Relaxed surfaces of Ga6O3N4 (Imm2)

Miller indices refer to the conventional cell with roughly a = 3.1 Å, b = 19.6 Å, c = 5.2 Å. A slab's termination, or an adsorbate's site, needn't be the most stable one. Unless it was free, the lattice is the bulk crystal's, which may come from another functional.

A (010) slab (12 Ga, 8 N and 6 O atoms), relaxed in r2SCAN with the first 13 atoms held:
26
Lattice="3.1633 0 0 0 5.1399 0 0 0 32.1454" pbc="T T F"
Ga 1.582 2.532 11.388
O 1.582 4.43 11.696
Ga 0 0.014 12.423
N 0 1.929 12.356
Ga 0 2.567 14.199
N 0 4.511 14.254
N 1.582 1.941 15.13
Ga 1.582 5.137 15.185
Ga 1.582 2.584 16.961
N 1.582 4.499 17.028
O 0 1.86 17.688
Ga 0 5.102 17.996
O 0 4.623 19.687
O 2.661 2.393 7.397
Ga 1.069 3.193 8.056
N 0.872 4.977 8.31
Ga 2.453 0.764 8.396
O 1.569 2.154 9.652
Ga 3.162 5.077 21.389
O 3.162 1.849 21.681
Ga 1.581 2.595 22.348
N 1.581 4.497 22.347
N 1.581 1.908 24.24
Ga 1.581 5.109 24.29
Ga 3.162 2.711 24.891
N 3.162 4.504 25.11

A (130) slab (24 Ga, 16 N and 12 O atoms), relaxed in r2SCAN with the first 26 atoms held:
52
Lattice="5.1399 0 0 -2.5699 11.0601 0 0 0 24.2274" pbc="T T F"
O -0.71 7.897 9.827
Ga 2.532 8.175 9.96
N -0.628 4.908 10.159
Ga 2.567 4.957 10.182
N 4.499 1.723 10.397
Ga 2.584 1.785 10.426
O 2.053 9.703 10.685
Ga 0.014 6.561 10.944
N 1.929 6.623 10.973
Ga -0.003 3.388 11.188
N 1.941 3.438 11.211
Ga -0.038 0.17 11.41
O 1.86 0.449 11.543
O -0.71 6.54 12.685
Ga 2.532 6.818 12.817
N -0.628 3.551 13.016
Ga 2.567 3.6 13.039
Ga 2.584 0.427 13.284
N 4.499 0.366 13.254
O 2.053 8.346 13.542
Ga 0.014 5.204 13.801
N 1.929 5.265 13.83
Ga -0.003 2.031 14.045
N 1.941 2.081 14.069
Ga 2.532 9.873 14.268
O -0.71 10.152 14.4
O -0.708 9.445 7.21
N -0.632 6.339 7.274
Ga 2.718 6.423 7.545
Ga 2.72 9.699 7.522
O 4.507 0.181 7.616
N -0.662 3.156 7.564
Ga 2.693 3.215 7.786
Ga -0.016 7.976 7.99
N 1.901 8.053 8.09
Ga -0.048 4.82 8.224
N 1.898 4.861 8.286
Ga -0.074 1.635 8.494
O 1.831 1.839 8.689
O -0.739 5.15 15.539
Ga 2.496 5.354 15.734
N 4.468 2.127 15.941
Ga 2.522 2.168 16.004
N 1.901 9.996 16.138
Ga -0.016 10.072 16.237
Ga 0.123 3.774 16.441
O 1.937 6.808 16.612
Ga 0.148 0.566 16.683
N 1.908 3.833 16.664
Ga 2.72 8.349 16.706
N 1.938 0.65 16.953
O -0.708 8.604 17.018

A (110) slab (24 Ga, 16 N and 12 O atoms), relaxed in r2SCAN with the first 22 atoms held:
52
Lattice="5.1399 0 0 -2.5699 10.115 0 0 0 25.6059" pbc="T T F"
Ga -0.003 4.2 10.383
N 1.941 4.254 10.391
O -0.71 7.646 10.928
Ga 2.532 7.95 10.976
O 2.053 9.62 11.241
Ga -0.038 1.176 11.505
O 1.86 1.48 11.553
N -0.628 4.872 12.09
Ga 2.567 4.926 12.099
Ga 0.014 6.68 12.377
N 1.929 6.747 12.387
N 4.499 1.884 13.219
Ga 2.584 1.951 13.229
Ga -0.003 3.705 13.507
N 1.941 3.759 13.516
O -0.71 7.151 14.053
Ga 2.532 7.455 14.101
O 2.053 9.126 14.365
Ga -0.038 0.681 14.63
O 1.86 0.985 14.678
N -0.628 4.377 15.215
Ga 2.567 4.431 15.223
N -0.673 2.932 6.955
Ga 2.677 3.131 7.183
N 1.898 4.802 7.239
Ga 0.095 4.549 7.428
O 4.54 0.067 7.815
O -0.728 8.266 7.925
Ga 2.705 8.653 8.177
Ga -0.057 1.702 8.281
O 1.848 1.958 8.424
Ga 2.555 5.471 8.923
N -0.643 5.405 8.964
Ga -0.003 7.229 9.202
N 1.91 7.283 9.252
Ga 2.581 2.443 10.107
N 4.502 2.358 10.072
Ga 0.011 6.189 15.499
N 1.932 6.273 15.534
N 4.48 1.348 16.354
Ga 2.567 1.402 16.404
N 1.927 3.226 16.642
Ga -0.015 3.16 16.683
O -0.722 6.673 17.182
Ga 2.513 6.929 17.325
Ga -2.435 10.093 17.429
O 1.842 0.366 17.681
O 1.97 8.564 17.791
Ga 2.665 4.082 18.178
N -0.672 3.829 18.366
Ga 0.107 5.5 18.423
N 1.897 5.699 18.651

A (100) slab (42 Ga, 28 N and 21 O atoms), relaxed in r2SCAN:
91
Lattice="5.1399 0 0 0 19.9811 0 0 0 23.4299" pbc="T T F"
O 4.524 0 6.487
N 4.464 5.405 6.918
N 4.464 14.576 6.918
N 1.901 7.316 6.97
N 1.901 12.665 6.97
O 1.798 1.833 7.098
O 1.798 18.148 7.098
Ga 0.079 1.436 7.242
Ga 2.665 5.639 7.162
Ga 0.114 7.057 7.151
Ga 0.114 12.924 7.151
Ga 2.665 14.342 7.162
Ga 0.079 18.545 7.242
N 4.454 2.627 8.526
Ga 2.543 2.688 8.488
N 1.915 4.526 8.527
Ga 5.114 4.458 8.458
Ga 2.518 8.308 8.497
O 2.02 9.991 8.474
Ga 2.518 11.673 8.497
N 1.915 15.455 8.527
Ga 5.114 15.523 8.458
Ga 2.543 17.293 8.488
N 4.454 17.354 8.526
O 4.42 7.991 8.568
O 4.42 11.99 8.568
O 4.86 0 9.665
Ga 5.121 1.713 10.126
N 4.501 5.379 10.112
Ga 2.552 5.48 10.127
Ga 0.004 7.231 10.141
N 1.922 7.328 10.126
N 1.922 12.653 10.126
Ga 0.004 12.75 10.141
Ga 2.552 14.501 10.127
N 4.501 14.602 10.112
Ga 5.121 18.268 10.126
O 1.858 2.015 10.158
O 1.858 17.966 10.158
N 4.485 2.594 11.715
Ga 2.568 2.746 11.715
Ga 5.123 4.489 11.715
N 1.927 4.562 11.715
O 4.416 7.95 11.715
Ga 2.519 8.286 11.715
O 2.086 9.991 11.715
Ga 2.519 11.695 11.715
O 4.416 12.031 11.715
N 1.927 15.419 11.715
Ga 5.123 15.492 11.715
Ga 2.568 17.235 11.715
N 4.485 17.387 11.715
Ga 5.121 1.713 13.304
O 1.858 2.015 13.272
N 4.501 5.379 13.318
Ga 2.552 5.48 13.302
Ga 0.004 7.231 13.289
N 1.922 7.328 13.304
N 1.922 12.653 13.304
Ga 0.004 12.75 13.289
Ga 2.552 14.501 13.302
N 4.501 14.602 13.318
O 1.858 17.966 13.272
Ga 5.121 18.268 13.304
O 4.86 0 13.765
N 4.454 2.627 14.904
Ga 2.543 2.688 14.942
N 1.915 4.526 14.903
O 4.42 7.991 14.862
Ga 2.518 8.308 14.933
Ga 2.518 11.673 14.933
O 4.42 11.99 14.862
N 1.915 15.455 14.903
Ga 2.543 17.293 14.942
N 4.454 17.354 14.904
Ga 5.114 4.458 14.972
O 2.02 9.991 14.956
Ga 5.114 15.523 14.972
Ga 0.079 1.436 16.188
Ga 0.079 18.545 16.188
O 1.798 1.833 16.332
Ga 2.665 5.639 16.268
Ga 0.114 7.057 16.279
Ga 0.114 12.924 16.279
Ga 2.665 14.342 16.268
O 1.798 18.148 16.332
N 4.464 5.405 16.512
N 1.901 7.316 16.46
N 1.901 12.665 16.46
N 4.464 14.576 16.512
O 4.524 0 16.943

A (010) slab (48 Ga, 32 N and 24 O atoms), relaxed in r2SCAN:
104
Lattice="5.1399 0 0 0 12.6532 0 0 0 33.9211" pbc="T T F"
O 5.078 1.582 7.345
O 5.078 7.909 7.345
Ga 5.108 0.22 8.601
Ga 5.108 2.944 8.601
Ga 5.108 6.547 8.601
Ga 5.108 9.27 8.601
O 1.855 0.017 8.961
O 1.855 3.147 8.961
O 1.855 6.344 8.961
O 1.855 9.473 8.962
N 4.516 4.745 9.34
N 4.516 11.072 9.34
Ga 2.586 4.745 9.621
Ga 2.587 11.072 9.621
Ga 2.541 1.582 9.771
N 4.421 1.582 9.847
Ga 2.541 7.909 9.771
N 4.421 7.909 9.847
Ga 5.132 4.745 11.355
Ga 5.132 11.072 11.355
N 1.941 4.745 11.463
N 1.941 11.072 11.463
N 1.898 1.582 11.592
Ga 5.105 1.582 11.592
N 1.898 7.908 11.592
Ga 5.105 7.908 11.592
N 4.493 3.223 12.403
N 4.493 6.267 12.404
N 4.493 9.55 12.403
N 4.493 12.594 12.403
Ga 2.549 3.185 12.456
Ga 2.549 6.305 12.456
Ga 2.549 9.512 12.456
Ga 2.549 12.632 12.456
Ga 5.138 3.193 14.234
Ga 5.138 6.297 14.234
Ga 5.138 9.52 14.234
Ga 5.138 12.624 14.234
N 1.913 3.181 14.301
N 1.913 6.31 14.301
N 1.913 9.507 14.301
N 1.913 12.636 14.301
O 4.41 1.582 14.903
O 4.41 7.909 14.903
O 4.418 4.745 15.018
O 4.418 11.072 15.018
Ga 2.515 1.582 15.242
Ga 2.515 7.909 15.242
Ga 2.517 4.745 15.296
Ga 2.517 11.072 15.296
O 2.038 1.582 16.935
O 2.037 7.908 16.935
O 2.037 4.745 16.986
O 2.038 11.072 16.987
Ga 2.517 1.581 18.626
Ga 2.517 7.908 18.625
Ga 2.515 4.745 18.679
Ga 2.515 11.071 18.679
O 4.418 1.581 18.903
O 4.418 7.908 18.903
O 4.41 4.745 19.018
O 4.41 11.071 19.018
N 1.913 0.017 19.62
N 1.913 3.146 19.62
N 1.913 6.343 19.62
N 1.913 9.472 19.62
Ga 5.138 0.029 19.687
Ga 5.138 3.133 19.687
Ga 5.138 6.356 19.687
Ga 5.138 9.46 19.687
Ga 2.549 0.021 21.465
N 4.493 0.059 21.518
Ga 2.549 3.142 21.465
N 4.493 3.103 21.518
Ga 2.549 6.348 21.465
N 4.493 6.386 21.518
N 4.493 9.43 21.518
Ga 2.549 9.468 21.465
N 1.898 4.745 22.329
Ga 5.105 4.745 22.329
N 1.898 11.071 22.329
Ga 5.105 11.071 22.329
N 1.941 1.581 22.458
N 1.941 7.908 22.458
Ga 5.132 1.581 22.566
Ga 5.132 7.908 22.566
N 4.421 4.745 24.074
N 4.421 11.071 24.074
Ga 2.541 4.745 24.15
Ga 2.541 11.071 24.151
Ga 2.587 1.581 24.3
Ga 2.586 7.908 24.3
N 4.516 1.581 24.581
N 4.516 7.908 24.581
O 1.855 3.18 24.96
O 1.855 6.309 24.96
O 1.855 9.506 24.96
O 1.855 12.636 24.96
Ga 5.108 3.383 25.32
Ga 5.108 6.106 25.32
Ga 5.108 9.709 25.32
Ga 5.108 12.433 25.32
O 5.078 4.744 26.576
O 5.078 11.071 26.576
